Relaxed structures from a DFT study of these cases:
- a 2-atom Sb cluster on bare cubic TaN(100), distorted
- a single Sb adatom on bare cubic TaN(100), distorted
- a 3-atom Sb cluster on bare cubic TaN(100), distorted
- a 4-atom Sb cluster on bare cubic TaN(100), distorted
- a 5-atom Sb cluster on bare cubic TaN(100), distorted
- a 6-atom Sb cluster on bare cubic TaN(100), distorted

They can include metastable forms and reference structures, such as a clean host or a free molecule. Learned potentials proposed many of the starting structures, and made any amorphous part.

A slab (N48Sb4Ta48, net moment 0.3 μB), relaxed in r2SCAN+rVV10 with the first 32 atoms held:
100
Lattice="12.4087 0 0 0 12.4087 0 0 0 23.4" pbc="T T F"
N 0 0 2
N 3.102 0 2
N 6.204 0 2
N 9.307 0 2
Ta 1.551 1.551 2
Ta 4.653 1.551 2
Ta 7.755 1.551 2
Ta 10.858 1.551 2
N 0 3.102 2
N 3.102 3.102 2
N 6.204 3.102 2
N 9.307 3.102 2
Ta 1.551 4.653 2
Ta 4.653 4.653 2
Ta 7.755 4.653 2
Ta 10.858 4.653 2
N 0 6.204 2
N 3.102 6.204 2
N 6.204 6.204 2
N 9.307 6.204 2
Ta 1.551 7.755 2
Ta 4.653 7.755 2
Ta 7.755 7.755 2
Ta 10.858 7.755 2
N 0 9.306 2
N 3.102 9.306 2
N 6.204 9.306 2
N 9.307 9.306 2
Ta 1.551 10.858 2
Ta 4.653 10.858 2
Ta 7.755 10.858 2
Ta 10.858 10.858 2
Ta 9.145 0.041 4.105
N 7.737 1.739 4.099
N 1.575 1.753 4.078
Ta 3.304 3.113 4.116
Ta 9.478 3.11 4.111
Ta 12.22 3.121 4.094
N 1.581 4.475 4.1
N 7.732 4.484 4.086
N 4.65 4.856 4.128
Ta 2.927 6.218 4.149
Ta 9.15 6.176 4.107
N 10.859 7.578 4.143
N 1.559 7.942 4.11
N 7.803 7.94 4.126
Ta 3.284 9.315 4.121
Ta 9.501 9.314 4.121
N 1.565 10.686 4.137
N 7.797 10.694 4.14
N 4.645 11.056 4.115
N 10.861 11.056 4.117
Ta 0.121 0.04 4.248
Ta 2.927 0.009 4.154
N 4.644 1.371 4.181
N 10.85 1.418 4.177
N 10.84 4.804 4.197
Ta 0.112 6.173 4.249
N 4.645 7.578 4.152
Ta 6.103 9.312 4.215
Ta 6.353 0.014 4.265
Ta 6.089 3.108 4.3
Ta 6.357 6.212 4.263
Ta 12.291 9.314 4.251
Ta 1.49 1.449 6.191
Ta 4.737 1.588 6.248
N 0.043 3.107 6.241
N 9.326 3.106 6.25
Ta 4.738 4.588 6.218
Ta 1.492 4.755 6.201
N 9.329 6.281 6.239
Ta 7.638 7.712 6.233
Ta 1.458 7.751 6.203
Ta 4.712 7.776 6.227
Ta 10.938 7.829 6.233
Ta 1.463 10.843 6.217
Ta 4.718 10.812 6.208
Ta 10.943 10.782 6.221
Ta 7.643 10.899 6.239
N 9.335 12.341 6.226
Ta 7.708 1.459 6.343
Ta 7.716 4.744 6.338
N 3.125 3.099 6.38
N 3.089 6.222 6.425
N 3.109 9.305 6.418
N 9.31 9.309 6.37
N 3.089 12.39 6.423
N 6.279 3.099 6.618
N 6.108 6.205 6.637
N 12.349 6.213 6.578
N 6.107 12.395 6.641
N 12.352 12.398 6.566
Ta 10.86 1.594 6.652
Ta 10.857 4.619 6.671
N 0.046 9.305 6.735
N 6.221 9.304 6.683
Sb 9.108 0.871 8.838
Sb 11.786 3.098 8.909
Sb 9.1 5.314 8.852
Sb 9.463 3.085 10.597

A slab (N48Sb4Ta48, net moment 0.4 μB), relaxed in RPBE with the first 32 atoms held:
100
Lattice="12.4087 0 0 0 12.4087 0 0 0 23.4" pbc="T T F"
N 0 0 2
N 3.102 0 2
N 6.204 0 2
N 9.307 0 2
Ta 1.551 1.551 2
Ta 4.653 1.551 2
Ta 7.755 1.551 2
Ta 10.858 1.551 2
N 0 3.102 2
N 3.102 3.102 2
N 6.204 3.102 2
N 9.307 3.102 2
Ta 1.551 4.653 2
Ta 4.653 4.653 2
Ta 7.755 4.653 2
Ta 10.858 4.653 2
N 0 6.204 2
N 3.102 6.204 2
N 6.204 6.204 2
N 9.307 6.204 2
Ta 1.551 7.755 2
Ta 4.653 7.755 2
Ta 7.755 7.755 2
Ta 10.858 7.755 2
N 0 9.306 2
N 3.102 9.306 2
N 6.204 9.306 2
N 9.307 9.306 2
Ta 1.551 10.858 2
Ta 4.653 10.858 2
Ta 7.755 10.858 2
Ta 10.858 10.858 2
N 1.502 1.723 4.141
N 7.726 1.718 4.111
Ta 12.194 3.104 4.133
N 1.503 4.484 4.139
N 7.726 4.487 4.111
N 1.585 7.91 4.138
N 7.799 7.908 4.146
N 1.585 10.704 4.139
N 7.799 10.707 4.145
Ta 0.118 0.002 4.225
Ta 2.95 0.02 4.221
Ta 9.161 0.029 4.172
N 4.658 1.409 4.186
N 10.847 1.401 4.196
Ta 9.447 3.103 4.154
N 4.658 4.797 4.186
N 10.845 4.806 4.197
Ta 0.116 6.205 4.226
Ta 2.951 6.187 4.222
Ta 9.16 6.177 4.172
N 4.634 7.573 4.178
N 10.85 7.591 4.157
Ta 3.257 9.308 4.207
Ta 6.134 9.308 4.225
Ta 9.466 9.308 4.236
N 4.634 11.042 4.178
N 10.852 11.025 4.158
Ta 6.34 0.007 4.265
Ta 3.187 3.103 4.269
Ta 6.341 6.2 4.264
Ta 12.322 9.308 4.259
Ta 6.102 3.103 4.373
Ta 1.624 1.571 6.287
Ta 4.645 1.627 6.341
N 12.398 3.105 6.338
Ta 1.621 4.64 6.286
Ta 4.646 4.58 6.341
N 9.342 6.26 6.32
Ta 1.476 7.832 6.29
Ta 4.741 7.841 6.325
Ta 7.639 7.839 6.318
Ta 10.952 7.84 6.32
Ta 1.476 10.783 6.291
Ta 4.741 10.777 6.325
Ta 7.638 10.78 6.318
Ta 10.953 10.777 6.32
N 9.342 12.357 6.32
Ta 7.75 1.501 6.41
N 9.365 3.105 6.357
Ta 7.751 4.708 6.41
N 12.394 0.052 6.527
N 12.393 6.157 6.531
N 3.103 6.251 6.529
N 9.311 9.309 6.55
N 3.103 12.366 6.529
N 6.146 0.009 6.619
N 6.147 6.2 6.617
N 3.114 9.308 6.582
N 6.23 3.104 6.724
N 3.097 3.105 6.815
Ta 10.846 1.586 6.854
Ta 10.846 4.624 6.855
N 0.024 9.308 6.963
N 6.196 9.308 7.03
Sb 9.042 0.872 9.017
Sb 9.041 5.337 9.017
Sb 11.753 3.105 9.136
Sb 9.379 3.104 10.822

A slab (N48Sb5Ta48), relaxed in PBEsol with the first 32 atoms held:
101
Lattice="12.4087 0 0 0 12.4087 0 0 0 23.4" pbc="T T F"
N 0 0 2
N 3.102 0 2
N 6.204 0 2
N 9.307 0 2
Ta 1.551 1.551 2
Ta 4.653 1.551 2
Ta 7.755 1.551 2
Ta 10.858 1.551 2
N 0 3.102 2
N 3.102 3.102 2
N 6.204 3.102 2
N 9.307 3.102 2
Ta 1.551 4.653 2
Ta 4.653 4.653 2
Ta 7.755 4.653 2
Ta 10.858 4.653 2
N 0 6.204 2
N 3.102 6.204 2
N 6.204 6.204 2
N 9.307 6.204 2
Ta 1.551 7.755 2
Ta 4.653 7.755 2
Ta 7.755 7.755 2
Ta 10.858 7.755 2
N 0 9.306 2
N 3.102 9.306 2
N 6.204 9.306 2
N 9.307 9.306 2
Ta 1.551 10.858 2
Ta 4.653 10.858 2
Ta 7.755 10.858 2
Ta 10.858 10.858 2
Ta 9.125 0.003 4.107
N 4.633 1.376 4.108
N 10.844 1.385 4.11
N 1.54 1.698 4.107
N 7.75 1.73 4.103
Ta 3.226 3.102 4.15
N 1.54 4.506 4.107
N 7.75 4.474 4.103
N 4.633 4.828 4.108
N 10.843 4.819 4.11
Ta 9.124 6.201 4.107
N 4.657 7.584 4.119
N 1.522 7.932 4.105
Ta 6.051 9.307 4.102
Ta 9.427 9.306 4.131
Ta 12.21 9.306 4.098
N 1.522 10.681 4.105
N 4.656 11.029 4.119
Ta 6.073 3.102 4.185
Ta 9.448 3.102 4.181
Ta 12.277 3.102 4.197
Ta 0.103 6.233 4.186
Ta 2.95 6.207 4.176
Ta 6.358 6.211 4.17
N 10.814 7.595 4.153
N 7.727 7.908 4.162
Ta 3.211 9.306 4.209
N 7.727 10.704 4.162
N 10.814 11.018 4.153
Ta 0.103 12.38 4.186
Ta 2.95 12.406 4.176
Ta 6.357 12.402 4.17
N 9.305 0.096 6.233
Ta 1.522 1.566 6.203
Ta 4.686 1.617 6.208
Ta 7.671 1.613 6.199
Ta 10.921 1.627 6.215
Ta 1.521 4.638 6.203
Ta 4.686 4.587 6.208
Ta 7.671 4.591 6.199
Ta 10.922 4.578 6.215
N 9.305 6.108 6.233
Ta 1.607 7.736 6.205
Ta 4.56 7.798 6.21
N 0.075 9.306 6.23
Ta 4.56 10.815 6.21
Ta 1.607 10.877 6.204
N 6.134 9.306 6.255
N 9.298 9.306 6.3
N 6.172 6.214 6.421
N 6.172 12.399 6.421
N 3.118 0.053 6.505
N 3.098 3.102 6.52
N 9.315 3.102 6.475
N 0.008 6.213 6.465
N 3.118 6.151 6.505
Ta 7.784 7.762 6.495
Ta 10.847 7.794 6.492
Ta 10.847 10.818 6.492
Ta 7.784 10.851 6.496
N 0.008 12.4 6.464
N 0.046 3.102 6.634
N 3.054 9.306 6.6
N 6.181 3.102 6.709
Sb 9.322 6.978 8.791
Sb 6.984 9.306 8.797
Sb 11.661 9.306 8.799
Sb 9.322 11.635 8.791
Sb 9.317 9.306 10.619

A slab (N48Sb5Ta48), relaxed in PBEsol with the first 32 atoms held:
101
Lattice="12.4087 0 0 0 12.4087 0 0 0 23.4" pbc="T T F"
N 0 0 2
N 3.102 0 2
N 6.204 0 2
N 9.307 0 2
Ta 1.551 1.551 2
Ta 4.653 1.551 2
Ta 7.755 1.551 2
Ta 10.858 1.551 2
N 0 3.102 2
N 3.102 3.102 2
N 6.204 3.102 2
N 9.307 3.102 2
Ta 1.551 4.653 2
Ta 4.653 4.653 2
Ta 7.755 4.653 2
Ta 10.858 4.653 2
N 0 6.204 2
N 3.102 6.204 2
N 6.204 6.204 2
N 9.307 6.204 2
Ta 1.551 7.755 2
Ta 4.653 7.755 2
Ta 7.755 7.755 2
Ta 10.858 7.755 2
N 0 9.306 2
N 3.102 9.306 2
N 6.204 9.306 2
N 9.307 9.306 2
Ta 1.551 10.858 2
Ta 4.653 10.858 2
Ta 7.755 10.858 2
Ta 10.858 10.858 2
N 4.637 1.36 4.104
N 10.877 1.401 4.108
N 1.565 1.711 4.069
N 7.754 1.719 4.112
Ta 12.288 3.128 4.128
N 1.562 4.515 4.141
N 7.73 4.471 4.115
N 4.666 4.82 4.067
N 10.853 4.816 4.073
Ta 0.174 6.19 4.129
Ta 2.937 6.209 4.14
N 4.657 7.588 4.082
N 10.851 7.578 4.11
N 1.542 7.926 4.066
N 7.745 7.922 4.115
Ta 12.253 9.297 4.145
N 1.538 10.681 4.11
N 7.741 10.685 4.119
N 4.647 11.019 4.114
N 10.88 11.027 4.124
Ta 0.162 0.016 4.165
Ta 2.953 0.005 4.241
Ta 9.192 -0.001 4.194
Ta 3.238 3.116 4.151
Ta 6.027 3.089 4.164
Ta 9.448 3.111 4.225
Ta 6.34 6.205 4.164
Ta 9.183 6.179 4.223
Ta 3.243 9.278 4.219
Ta 6.032 9.293 4.152
Ta 9.424 9.305 4.199
Ta 6.349 12.394 4.157
Ta 4.655 1.509 6.189
Ta 7.793 1.534 6.199
Ta 10.772 1.552 6.218
N 0.044 3.119 6.249
Ta 7.82 4.69 6.204
Ta 7.806 7.738 6.205
Ta 10.754 7.845 6.201
Ta 1.587 10.906 6.201
Ta 4.583 10.853 6.206
Ta 7.801 10.902 6.211
Ta 10.773 10.855 6.204
Ta 1.558 1.553 6.309
N 3.058 3.122 6.299
Ta 4.584 4.601 6.324
Ta 10.877 4.59 6.318
N 3.082 6.13 6.273
N 12.403 6.187 6.274
Ta 1.582 7.632 6.323
N 6.22 3.084 6.404
N 6.24 6.189 6.386
Ta 4.662 7.815 6.365
N 6.223 9.343 6.402
N 12.377 9.326 6.378
N 12.376 12.387 6.418
N 3.038 9.322 6.469
N 6.215 12.403 6.487
N 9.306 0.009 6.644
N 9.256 3.098 6.556
N 9.337 6.209 6.551
N 9.258 9.331 6.613
N 3.117 12.405 6.583
Ta 1.56 4.651 6.95
Sb 1.459 2.509 9.043
Sb 11.869 4.496 9.044
Sb 3.741 4.643 9.084
Sb 1.589 6.803 9.084
Sb 4.458 7.523 9.134

A slab (N48Sb5Ta48), relaxed in PBEsol with the first 32 atoms held:
101
Lattice="12.4087 0 0 0 12.4087 0 0 0 23.4" pbc="T T F"
N 0 0 2
N 3.102 0 2
N 6.204 0 2
N 9.307 0 2
Ta 1.551 1.551 2
Ta 4.653 1.551 2
Ta 7.755 1.551 2
Ta 10.858 1.551 2
N 0 3.102 2
N 3.102 3.102 2
N 6.204 3.102 2
N 9.307 3.102 2
Ta 1.551 4.653 2
Ta 4.653 4.653 2
Ta 7.755 4.653 2
Ta 10.858 4.653 2
N 0 6.204 2
N 3.102 6.204 2
N 6.204 6.204 2
N 9.307 6.204 2
Ta 1.551 7.755 2
Ta 4.653 7.755 2
Ta 7.755 7.755 2
Ta 10.858 7.755 2
N 0 9.306 2
N 3.102 9.306 2
N 6.204 9.306 2
N 9.307 9.306 2
Ta 1.551 10.858 2
Ta 4.653 10.858 2
Ta 7.755 10.858 2
Ta 10.858 10.858 2
N 4.698 1.393 4.109
N 10.858 1.378 4.067
N 1.525 1.716 4.111
N 7.752 1.722 4.061
Ta 6.072 3.14 4.124
Ta 12.229 3.107 4.143
N 1.558 4.466 4.101
N 4.645 4.819 4.088
N 10.833 4.829 4.106
Ta 6.373 6.187 4.12
Ta 9.151 6.205 4.132
N 4.645 7.584 4.103
N 10.888 7.588 4.113
N 1.53 7.91 4.115
N 7.726 7.933 4.106
Ta 12.262 9.317 4.148
N 1.543 10.699 4.126
N 7.753 10.684 4.121
N 4.676 11.041 4.119
N 10.841 11.023 4.134
Ta 0.13 12.403 4.145
Ta 2.995 0.01 4.19
Ta 6.389 0.006 4.157
Ta 9.174 0.027 4.234
Ta 3.239 3.1 4.231
Ta 9.445 3.113 4.155
N 7.771 4.524 4.154
Ta 0.133 6.174 4.159
Ta 2.984 6.177 4.228
Ta 3.218 9.312 4.19
Ta 6.043 9.318 4.155
Ta 9.419 9.299 4.225
Ta 1.641 1.51 6.206
Ta 4.561 1.536 6.208
Ta 1.607 4.721 6.204
Ta 1.614 7.75 6.199
Ta 4.57 7.83 6.191
Ta 7.81 7.811 6.186
Ta 10.806 7.856 6.213
Ta 4.581 10.845 6.209
Ta 7.823 10.845 6.212
Ta 10.776 10.797 6.223
Ta 1.632 10.898 6.214
Ta 7.786 1.576 6.265
Ta 10.827 1.619 6.301
N 0.103 3.093 6.263
N 6.197 3.106 6.257
N 9.202 3.184 6.298
Ta 4.631 4.604 6.34
N 9.255 6.205 6.305
N 6.242 6.259 6.274
Ta 10.827 4.557 6.389
N 0.006 6.23 6.396
N 0.008 9.324 6.435
N 0.012 12.398 6.381
N 6.195 12.373 6.375
N 3.066 3.105 6.548
N 6.175 9.328 6.452
N 9.339 12.405 6.528
N 3.14 6.232 6.564
N 3.068 9.319 6.636
N 9.283 9.318 6.679
N 3.131 12.397 6.666
Ta 7.713 4.653 6.878
Sb 11.493 2.884 8.82
Sb 9.529 5.364 8.946
Sb 7.249 2.356 8.975
Sb 5.762 4.736 8.991
Sb 9.37 3.123 10.685

A slab (N48Sb5Ta48), relaxed in PBEsol with the first 32 atoms held:
101
Lattice="12.4087 0 0 0 12.4087 0 0 0 23.4" pbc="T T F"
N 0 0 2
N 3.102 0 2
N 6.204 0 2
N 9.307 0 2
Ta 1.551 1.551 2
Ta 4.653 1.551 2
Ta 7.755 1.551 2
Ta 10.858 1.551 2
N 0 3.102 2
N 3.102 3.102 2
N 6.204 3.102 2
N 9.307 3.102 2
Ta 1.551 4.653 2
Ta 4.653 4.653 2
Ta 7.755 4.653 2
Ta 10.858 4.653 2
N 0 6.204 2
N 3.102 6.204 2
N 6.204 6.204 2
N 9.307 6.204 2
Ta 1.551 7.755 2
Ta 4.653 7.755 2
Ta 7.755 7.755 2
Ta 10.858 7.755 2
N 0 9.306 2
N 3.102 9.306 2
N 6.204 9.306 2
N 9.307 9.306 2
Ta 1.551 10.858 2
Ta 4.653 10.858 2
Ta 7.755 10.858 2
Ta 10.858 10.858 2
Ta 9.112 0.002 4.101
N 4.651 1.378 4.114
N 1.521 1.72 4.103
Ta 6.039 3.102 4.1
Ta 9.423 3.102 4.131
Ta 12.208 3.102 4.097
N 1.521 4.483 4.103
N 4.651 4.825 4.114
Ta 9.112 6.202 4.101
N 4.641 7.579 4.103
N 10.832 7.59 4.107
N 1.528 7.9 4.111
N 7.736 7.934 4.098
Ta 3.215 9.306 4.148
N 1.528 10.713 4.111
N 7.736 10.678 4.098
N 4.641 11.033 4.103
N 10.832 11.022 4.107
Ta 0.086 0.031 4.193
Ta 6.363 0.01 4.175
N 10.806 1.392 4.15
N 7.718 1.71 4.158
Ta 3.211 3.102 4.203
N 7.718 4.493 4.158
N 10.806 4.811 4.15
Ta 0.086 6.172 4.193
Ta 2.955 6.205 4.189
Ta 6.363 6.193 4.175
Ta 6.054 9.306 4.2
Ta 9.439 9.306 4.186
Ta 12.27 9.306 4.203
Ta 2.955 12.407 4.189
Ta 1.599 1.5 6.204
Ta 4.553 1.568 6.201
N 0.079 3.102 6.218
N 6.121 3.102 6.241
Ta 4.553 4.635 6.201
Ta 1.599 4.703 6.204
N 9.307 6.293 6.225
Ta 1.537 7.751 6.207
Ta 4.65 7.803 6.202
Ta 7.68 7.798 6.189
Ta 10.912 7.832 6.21
Ta 4.65 10.809 6.203
Ta 7.68 10.814 6.189
Ta 10.912 10.78 6.21
Ta 1.537 10.861 6.207
N 9.307 12.319 6.225
N 9.29 3.102 6.299
N 6.165 0.006 6.424
N 6.165 6.197 6.424
N 12.407 0 6.474
Ta 7.777 1.545 6.495
Ta 10.846 1.586 6.484
Ta 10.846 4.617 6.484
Ta 7.777 4.658 6.495
N 12.407 6.203 6.474
N 3.086 9.306 6.536
N 9.306 9.306 6.477
N 3.048 3.102 6.553
N 3.111 6.255 6.551
N 0.047 9.306 6.592
N 6.167 9.306 6.636
N 3.111 12.357 6.551
Sb 9.321 0.766 8.782
Sb 6.974 3.102 8.782
Sb 11.658 3.102 8.787
Sb 9.321 5.438 8.781
Sb 9.307 3.102 10.604

A slab (N48Sb5Ta48, net moment 0.5 μB), relaxed in r2SCAN+rVV10 with the first 32 atoms held:
101
Lattice="12.4087 0 0 0 12.4087 0 0 0 23.4" pbc="T T F"
N 0 0 2
N 3.102 0 2
N 6.204 0 2
N 9.307 0 2
Ta 1.551 1.551 2
Ta 4.653 1.551 2
Ta 7.755 1.551 2
Ta 10.858 1.551 2
N 0 3.102 2
N 3.102 3.102 2
N 6.204 3.102 2
N 9.307 3.102 2
Ta 1.551 4.653 2
Ta 4.653 4.653 2
Ta 7.755 4.653 2
Ta 10.858 4.653 2
N 0 6.204 2
N 3.102 6.204 2
N 6.204 6.204 2
N 9.307 6.204 2
Ta 1.551 7.755 2
Ta 4.653 7.755 2
Ta 7.755 7.755 2
Ta 10.858 7.755 2
N 0 9.306 2
N 3.102 9.306 2
N 6.204 9.306 2
N 9.307 9.306 2
Ta 1.551 10.858 2
Ta 4.653 10.858 2
Ta 7.755 10.858 2
Ta 10.858 10.858 2
N 4.646 1.347 4.133
N 10.877 1.402 4.116
N 1.564 1.724 4.067
N 7.755 1.736 4.11
Ta 12.27 3.136 4.128
N 1.572 4.512 4.122
N 4.659 4.832 4.068
N 10.852 4.832 4.072
Ta 0.194 6.188 4.136
Ta 2.926 6.232 4.146
Ta 6.364 6.194 4.14
N 4.672 7.586 4.082
N 10.873 7.574 4.136
N 1.508 7.947 4.079
N 7.721 7.934 4.12
Ta 6.005 9.311 4.123
Ta 12.222 9.322 4.127
N 4.635 11.03 4.128
N 10.869 11.053 4.131
Ta 6.362 12.395 4.143
Ta 0.178 0.018 4.153
Ta 9.188 0.002 4.234
Ta 3.256 3.111 4.159
Ta 6.008 3.088 4.166
N 7.729 4.465 4.174
Ta 9.427 9.305 4.222
N 1.541 10.678 4.157
N 7.737 10.674 4.154
Ta 2.951 0.005 4.299
Ta 9.46 3.121 4.267
Ta 9.184 6.181 4.269
Ta 3.223 9.267 4.291
Ta 4.617 1.478 6.211
Ta 7.806 1.506 6.211
Ta 10.732 1.532 6.241
N 0.053 3.116 6.241
Ta 7.855 4.704 6.245
Ta 7.838 7.69 6.214
Ta 10.735 7.849 6.221
Ta 4.527 10.823 6.236
Ta 1.582 10.902 6.243
Ta 7.808 10.919 6.242
Ta 10.729 10.861 6.22
Ta 1.571 1.539 6.335
N 3.047 3.115 6.314
Ta 10.878 4.579 6.349
N 3.083 6.098 6.285
N 0.01 6.172 6.272
N 6.212 3.076 6.384
Ta 4.569 4.578 6.37
N 6.235 6.18 6.355
Ta 1.618 7.604 6.375
Ta 4.618 7.836 6.376
N 6.202 9.325 6.357
N 12.355 9.321 6.356
N 12.363 12.384 6.403
N 6.199 12.391 6.473
N 9.23 3.09 6.61
N 9.38 6.202 6.632
N 2.987 9.317 6.57
N 9.224 9.327 6.658
N 3.109 12.393 6.68
N 9.301 0.004 6.76
Ta 1.562 4.631 7.027
Sb 1.428 2.445 9.085
Sb 11.846 4.438 9.085
Sb 3.798 4.613 9.128
Sb 1.61 6.824 9.139
Sb 4.481 7.495 9.166

A slab (N48Sb5Ta48, net moment 0.3 μB), relaxed in RPBE with the first 32 atoms held:
101
Lattice="12.4087 0 0 0 12.4087 0 0 0 23.4" pbc="T T F"
N 0 0 2
N 3.102 0 2
N 6.204 0 2
N 9.307 0 2
Ta 1.551 1.551 2
Ta 4.653 1.551 2
Ta 7.755 1.551 2
Ta 10.858 1.551 2
N 0 3.102 2
N 3.102 3.102 2
N 6.204 3.102 2
N 9.307 3.102 2
Ta 1.551 4.653 2
Ta 4.653 4.653 2
Ta 7.755 4.653 2
Ta 10.858 4.653 2
N 0 6.204 2
N 3.102 6.204 2
N 6.204 6.204 2
N 9.307 6.204 2
Ta 1.551 7.755 2
Ta 4.653 7.755 2
Ta 7.755 7.755 2
Ta 10.858 7.755 2
N 0 9.306 2
N 3.102 9.306 2
N 6.204 9.306 2
N 9.307 9.306 2
Ta 1.551 10.858 2
Ta 4.653 10.858 2
Ta 7.755 10.858 2
Ta 10.858 10.858 2
N 4.63 1.356 4.148
N 10.875 1.421 4.148
N 1.572 1.706 4.097
N 4.663 4.816 4.105
N 10.855 4.807 4.1
N 4.663 7.595 4.12
N 1.523 7.924 4.113
Ta 0.147 0.025 4.225
N 7.754 1.707 4.165
Ta 3.233 3.112 4.205
Ta 6.032 3.08 4.2
Ta 12.302 3.127 4.182
N 1.571 4.516 4.154
N 7.73 4.478 4.168
Ta 0.172 6.179 4.178
Ta 2.953 6.217 4.195
Ta 6.333 6.204 4.197
N 10.867 7.584 4.158
N 7.742 7.912 4.177
Ta 6.04 9.304 4.187
Ta 12.252 9.318 4.178
N 1.554 10.69 4.164
N 7.743 10.694 4.181
N 4.616 11.005 4.174
N 10.876 11.027 4.179
Ta 6.324 12.388 4.208
Ta 2.953 0.009 4.349
Ta 9.214 -0.001 4.263
Ta 9.442 3.115 4.314
Ta 9.205 6.178 4.318
Ta 3.225 9.259 4.33
Ta 9.41 9.309 4.256
Ta 4.652 1.492 6.28
Ta 7.81 1.492 6.312
Ta 10.746 1.5 6.333
N 0.053 3.135 6.343
Ta 7.839 4.704 6.304
Ta 7.833 7.735 6.312
Ta 10.749 7.855 6.298
Ta 1.576 10.908 6.312
Ta 4.576 10.868 6.321
Ta 7.815 10.921 6.332
Ta 10.74 10.895 6.322
Ta 1.551 1.566 6.443
N 3.044 3.135 6.402
Ta 10.889 4.604 6.447
N 3.074 6.117 6.389
N 0.026 6.175 6.365
N 12.371 9.326 6.446
N 6.22 3.085 6.462
Ta 4.571 4.609 6.464
N 6.234 6.193 6.462
Ta 1.612 7.636 6.461
Ta 4.658 7.824 6.501
N 6.225 9.338 6.48
N 12.367 12.386 6.547
N 3.031 9.338 6.633
N 6.207 12.399 6.637
N 9.25 3.091 6.683
N 9.359 6.214 6.727
N 3.107 0.002 6.763
N 9.262 9.331 6.802
N 9.291 0.006 6.957
Ta 1.562 4.656 7.18
Sb 1.415 2.435 9.246
Sb 11.802 4.462 9.244
Sb 3.829 4.645 9.278
Sb 1.619 6.883 9.284
Sb 4.532 7.563 9.334

A slab (N48Sb5Ta48), relaxed in r2SCAN+rVV10 with the first 32 atoms held:
101
Lattice="12.4087 0 0 0 12.4087 0 0 0 23.4" pbc="T T F"
N 0 0 2
N 3.102 0 2
N 6.204 0 2
N 9.307 0 2
Ta 1.551 1.551 2
Ta 4.653 1.551 2
Ta 7.755 1.551 2
Ta 10.858 1.551 2
N 0 3.102 2
N 3.102 3.102 2
N 6.204 3.102 2
N 9.307 3.102 2
Ta 1.551 4.653 2
Ta 4.653 4.653 2
Ta 7.755 4.653 2
Ta 10.858 4.653 2
N 0 6.204 2
N 3.102 6.204 2
N 6.204 6.204 2
N 9.307 6.204 2
Ta 1.551 7.755 2
Ta 4.653 7.755 2
Ta 7.755 7.755 2
Ta 10.858 7.755 2
N 0 9.306 2
N 3.102 9.306 2
N 6.204 9.306 2
N 9.307 9.306 2
Ta 1.551 10.858 2
Ta 4.653 10.858 2
Ta 7.755 10.858 2
Ta 10.858 10.858 2
N 4.692 1.392 4.135
N 10.886 1.371 4.076
N 1.505 1.72 4.117
N 7.729 1.749 4.072
Ta 6.034 3.148 4.108
Ta 12.204 3.133 4.115
N 1.552 4.464 4.137
N 7.761 4.533 4.097
N 4.64 4.839 4.105
Ta 6.387 6.216 4.132
Ta 9.133 6.232 4.131
N 4.643 7.571 4.136
N 10.883 7.594 4.149
N 1.504 7.92 4.112
N 7.703 7.966 4.123
Ta 6.003 9.326 4.14
Ta 12.228 9.331 4.128
N 10.822 11.045 4.144
N 4.677 11.066 4.124
Ta 0.158 12.373 4.125
Ta 2.985 0.007 4.224
Ta 6.409 0.022 4.165
Ta 9.451 3.107 4.156
N 10.807 4.826 4.161
Ta 0.123 6.165 4.153
Ta 3.222 9.31 4.205
N 1.544 10.669 4.168
N 7.731 10.693 4.15
Ta 9.172 0.045 4.281
Ta 3.235 3.104 4.271
Ta 2.968 6.178 4.268
Ta 9.397 9.312 4.268
Ta 1.648 1.475 6.222
Ta 4.531 1.548 6.233
N 0.058 3.099 6.226
N 6.192 3.119 6.24
Ta 1.586 4.709 6.228
Ta 1.635 7.718 6.2
Ta 4.543 7.82 6.217
Ta 7.837 7.835 6.214
Ta 10.752 7.869 6.237
Ta 4.554 10.837 6.222
Ta 10.754 10.784 6.245
Ta 1.653 10.896 6.244
Ta 7.84 10.865 6.243
Ta 7.807 1.588 6.283
Ta 10.759 1.677 6.319
N 9.172 3.277 6.299
N 6.257 6.234 6.275
N 9.243 6.191 6.304
N 0.011 12.397 6.337
Ta 4.581 4.556 6.39
N 12.385 6.2 6.388
N 6.166 9.321 6.433
N 12.404 9.309 6.405
N 6.192 12.385 6.365
N 9.364 -0.001 6.585
N 3.013 3.092 6.61
Ta 10.792 4.575 6.646
N 3.155 6.206 6.624
N 3.049 9.305 6.698
N 9.264 9.343 6.793
N 3.142 12.387 6.751
Ta 7.665 4.678 6.961
Sb 11.547 2.884 8.853
Sb 7.293 2.288 9.037
Sb 9.434 5.54 9.014
Sb 5.668 4.599 9.051
Sb 9.399 3.236 10.695
